Relaxed structures: Fm-3m SrCl2(110) on Fddd Sc2Se3(001)

4 cells of SrCl2(110) on 3 of Sc2Se3(001), with [001] along [110]; the film is strained by −4.4% and −4.7% in the plane and +4.6% along its normal. The learned potential PET-MAD placed the film on the substrate, for up to three pairs of terminations. DFT then relaxed up to 6 Å on each side of the interface, with the rest of the substrate held and the rest of the film rigid, and the same atoms of each slab alone.

The interface (64 Cl, 48 Sc, 72 Se and 32 Sr atoms), relaxed in r2SCAN+rVV10:
216
Lattice="6.6451 0 0 -0.054 18.814 0 0 0 56" pbc="T T F"
Se 2.344 1.654 7.007
Se 6.494 4.615 7.004
Se 4.541 7.925 7.007
Se 2.046 10.886 7.004
Se 0.093 14.196 7.007
Se 4.243 17.157 7.004
Sc 4.418 3.141 7.378
Sc 6.615 9.412 7.378
Sc 2.167 15.684 7.378
Sc 3.322 0.005 8.873
Sc 1.096 3.138 8.863
Sc 5.519 6.277 8.873
Sc 3.293 9.409 8.863
Sc 1.071 12.548 8.873
Sc 5.49 15.681 8.863
Se 5.552 1.521 9.012
Se 3.286 4.755 9.015
Se 1.104 7.792 9.012
Se 5.483 11.027 9.015
Se 3.301 14.064 9.012
Se 1.035 17.298 9.015
Se 2.226 1.606 10.822
Se 6.619 4.666 10.822
Se 4.423 7.877 10.822
Se 2.171 10.938 10.822
Se -0.025 14.148 10.822
Se 4.369 17.209 10.822
Sc 4.42 3.136 10.915
Sc 6.617 9.408 10.915
Sc 2.169 15.679 10.915
Se 5.53 1.603 12.794
Sc 1.099 3.136 12.771
Se 3.312 4.668 12.794
Se 1.082 7.875 12.794
Sc 3.296 9.407 12.771
Se 5.509 10.939 12.794
Se 3.279 14.146 12.794
Sc 5.493 15.678 12.771
Se 1.061 17.211 12.794
Sc 0 0 14.654
Se 2.2 1.583 14.681
Sc 4.421 3.136 14.708
Se -0.002 4.688 14.681
Sc 2.197 6.271 14.654
Se 4.396 7.855 14.681
Sc -0.027 9.407 14.708
Se 2.195 10.959 14.681
Sc 4.394 12.543 14.654
Se 6.593 14.126 14.681
Sc 2.17 15.678 14.708
Se 4.392 17.231 14.681
Se 5.566 1.554 16.568
Sc 1.099 3.136 16.591
Se 3.276 4.718 16.568
Se 1.118 7.825 16.568
Sc 3.296 9.407 16.591
Se 5.473 10.989 16.568
Se 3.315 14.096 16.568
Sc 5.493 15.678 16.591
Se 1.025 17.26 16.568
Sc 0 0 18.522
Se 2.178 1.582 18.545
Se 0.019 4.689 18.545
Sc 2.197 6.271 18.522
Se 4.375 7.853 18.545
Se 2.216 10.961 18.545
Sc 4.394 12.543 18.522
Se 6.572 14.125 18.545
Se 4.413 17.232 18.545
Sc 3.322 0 20.405
Se 5.544 1.552 20.432
Se 3.298 4.719 20.432
Sc 5.52 6.271 20.405
Se 1.096 7.824 20.432
Se 5.495 10.99 20.432
Sc 1.071 12.543 20.405
Se 3.293 14.095 20.432
Se 1.047 17.262 20.432
Sc 1.099 3.136 20.459
Sc 3.296 9.407 20.459
Sc 5.493 15.678 20.459
Sc 0 0 22.342
Se 2.213 1.532 22.319
Se 6.629 4.739 22.319
Sc 2.197 6.271 22.342
Se 4.41 7.804 22.319
Se 2.181 11.01 22.319
Sc 4.394 12.543 22.342
Se -0.038 14.075 22.319
Se 4.378 17.282 22.319
Sc 5.475 6.238 24.211
Se 1.034 7.779 24.221
Se 5.553 11.04 24.227
Sc 1.115 12.578 24.214
Sc 3.32 0.001 24.275
Se 5.51 1.546 24.288
Se 3.283 4.722 24.29
Se 3.305 14.095 24.294
Se 1.075 17.271 24.29
Se 4.322 7.915 26.05
Sc 6.617 9.409 26.057
Se 2.261 10.91 26.064
Sc 6.64 0.003 26.206
Se 2.226 1.547 26.217
Sc 4.37 3.089 26.23
Sc 2.121 6.275 26.177
Sc 4.461 12.546 26.184
Sc 2.212 15.734 26.234
Se 4.353 17.277 26.225
Se 6.541 4.735 26.278
Se 0.042 14.086 26.276
Sc 5.344 6.436 27.872
Sc 1.234 12.396 27.882
Se 0.936 7.859 27.953
Se 5.649 10.954 27.96
Se 5.49 1.524 28.053
Se 3.296 4.768 28.056
Se 3.29 14.057 28.061
Se 1.085 17.3 28.056
Sc 3.311 0.009 28.154
Cl 2.373 1.612 30.063
Cl 4.192 17.242 30.064
Sr 1.089 4.564 30.347
Cl 5.416 6.567 30.365
Cl 1.145 12.301 30.378
Sr 5.484 14.332 30.372
Sr 6.618 0.044 30.75
Sr 6.58 9.435 30.784
Cl 2.064 7.258 30.995
Cl 4.498 11.647 31.004
Cl 5.703 2.712 31.29
Cl 0.844 16.202 31.31
Cl 1.687 4.488 33.169
Cl 4.814 14.41 33.181
Cl 4.941 18.609 33.339
Cl 1.572 0.297 33.351
Sr 3.647 2.376 33.365
Cl 4.972 9.271 33.364
Cl 1.512 9.62 33.367
Sr 2.868 16.529 33.395
Sr 3.31 11.845 33.546
Cl 5.045 4.936 33.592
Sr 3.171 7.052 33.564
Cl 1.45 13.97 33.6
Sr 6.584 0.045 36.026
Cl 1.639 2.4 36.025
Cl 4.869 2.393 36.026
Sr 6.57 4.748 36.026
Cl 1.626 7.104 36.025
Cl 4.855 7.097 36.026
Sr 6.557 9.452 36.026
Cl 1.613 11.807 36.025
Cl 4.842 11.8 36.026
Sr 6.543 14.155 36.026
Cl 1.599 16.511 36.025
Cl 4.828 16.504 36.026
Cl 1.553 0.041 38.6
Cl 4.969 0.048 38.599
Sr 3.255 2.397 38.6
Cl 1.539 4.745 38.6
Cl 4.955 4.752 38.599
Sr 3.241 7.1 38.6
Cl 1.526 9.448 38.6
Cl 4.942 9.455 38.599
Sr 3.228 11.804 38.6
Cl 1.512 14.152 38.6
Cl 4.928 14.159 38.599
Sr 3.214 16.507 38.6
Sr 6.584 0.045 41.174
Cl 1.639 2.4 41.173
Cl 4.869 2.393 41.174
Sr 6.57 4.748 41.174
Cl 1.626 7.104 41.173
Cl 4.855 7.097 41.174
Sr 6.557 9.452 41.174
Cl 1.613 11.807 41.173
Cl 4.842 11.8 41.174
Sr 6.543 14.155 41.174
Cl 1.599 16.511 41.173
Cl 4.828 16.504 41.174
Cl 1.553 0.041 43.748
Cl 4.969 0.048 43.747
Sr 3.255 2.397 43.747
Cl 1.539 4.745 43.748
Cl 4.955 4.752 43.747
Sr 3.241 7.1 43.747
Cl 1.526 9.448 43.748
Cl 4.942 9.455 43.747
Sr 3.228 11.804 43.747
Cl 1.512 14.152 43.748
Cl 4.928 14.159 43.747
Sr 3.214 16.507 43.747
Cl 1.625 2.399 46.279
Cl 4.887 2.393 46.276
Cl 1.612 7.103 46.279
Cl 4.874 7.097 46.276
Cl 1.598 11.806 46.279
Cl 4.86 11.8 46.276
Cl 1.585 16.51 46.279
Cl 4.847 16.504 46.276
Sr 6.586 0.045 46.431
Sr 6.573 4.749 46.431
Sr 6.559 9.452 46.431
Sr 6.546 14.156 46.431
Sr 3.257 2.399 48.649
Sr 3.244 7.103 48.649
Sr 3.23 11.806 48.649
Sr 3.217 16.509 48.649
Cl 1.588 0.043 48.982
Cl 4.941 0.05 48.972
Cl 1.575 4.746 48.982
Cl 4.928 4.754 48.972
Cl 1.561 9.45 48.982
Cl 4.914 9.457 48.972
Cl 1.548 14.153 48.982
Cl 4.901 14.161 48.972

The strained slab of Fm-3m SrCl2(110) alone (64 Cl and 32 Sr atoms), relaxed in r2SCAN+rVV10:
96
Lattice="6.6451 0 0 -0.054 18.814 0 0 0 32" pbc="T T F"
Cl 1.599 2.408 6.912
Cl 4.891 2.4 6.905
Cl 1.586 7.111 6.912
Cl 4.877 7.104 6.905
Cl 1.572 11.815 6.912
Cl 4.864 11.807 6.905
Cl 1.559 16.518 6.912
Cl 4.85 16.511 6.905
Sr 6.575 0.053 7.237
Sr 6.561 4.756 7.237
Sr 6.548 9.46 7.237
Sr 6.534 14.163 7.237
Sr 3.246 2.403 9.456
Sr 3.232 7.106 9.456
Sr 3.219 11.81 9.456
Sr 3.205 16.513 9.456
Cl 1.561 0.047 9.609
Cl 4.944 0.053 9.608
Cl 1.547 4.751 9.609
Cl 4.93 4.757 9.608
Cl 1.534 9.454 9.609
Cl 4.917 9.46 9.608
Cl 1.52 14.158 9.609
Cl 4.903 14.164 9.608
Sr 6.573 0.051 12.139
Cl 1.628 2.406 12.138
Cl 4.857 2.399 12.139
Sr 6.559 4.754 12.139
Cl 1.615 7.109 12.138
Cl 4.844 7.102 12.139
Sr 6.546 9.458 12.139
Cl 1.601 11.813 12.138
Cl 4.83 11.806 12.139
Sr 6.532 14.161 12.139
Cl 1.588 16.516 12.138
Cl 4.817 16.509 12.139
Cl 1.542 0.047 14.713
Cl 4.958 0.054 14.712
Sr 3.244 2.402 14.713
Cl 1.528 4.75 14.713
Cl 4.944 4.757 14.712
Sr 3.23 7.106 14.713
Cl 1.515 9.454 14.713
Cl 4.931 9.461 14.712
Sr 3.217 11.809 14.713
Cl 1.501 14.157 14.713
Cl 4.917 14.164 14.712
Sr 3.203 16.513 14.713
Sr 6.573 0.051 17.286
Cl 1.628 2.406 17.286
Cl 4.857 2.399 17.287
Sr 6.559 4.754 17.286
Cl 1.615 7.109 17.286
Cl 4.844 7.102 17.287
Sr 6.546 9.458 17.286
Cl 1.601 11.813 17.286
Cl 4.83 11.806 17.287
Sr 6.532 14.161 17.286
Cl 1.588 16.516 17.286
Cl 4.817 16.509 17.287
Cl 1.542 0.047 19.86
Cl 4.958 0.054 19.86
Sr 3.244 2.402 19.86
Cl 1.528 4.75 19.86
Cl 4.944 4.757 19.86
Sr 3.23 7.106 19.86
Cl 1.515 9.454 19.86
Cl 4.931 9.461 19.86
Sr 3.217 11.809 19.86
Cl 1.501 14.157 19.86
Cl 4.917 14.164 19.86
Sr 3.203 16.513 19.86
Cl 1.614 2.405 22.392
Cl 4.876 2.399 22.389
Cl 1.601 7.108 22.392
Cl 4.863 7.103 22.389
Cl 1.587 11.812 22.392
Cl 4.849 11.806 22.389
Cl 1.573 16.515 22.392
Cl 4.836 16.509 22.389
Sr 6.575 0.051 22.544
Sr 6.561 4.755 22.544
Sr 6.548 9.458 22.544
Sr 6.535 14.161 22.544
Sr 3.246 2.405 24.762
Sr 3.233 7.108 24.762
Sr 3.219 11.812 24.762
Sr 3.206 16.515 24.762
Cl 1.577 0.048 25.095
Cl 4.93 0.056 25.085
Cl 1.563 4.752 25.095
Cl 4.917 4.76 25.085
Cl 1.55 9.455 25.095
Cl 4.903 9.463 25.085
Cl 1.536 14.159 25.095
Cl 4.89 14.166 25.085
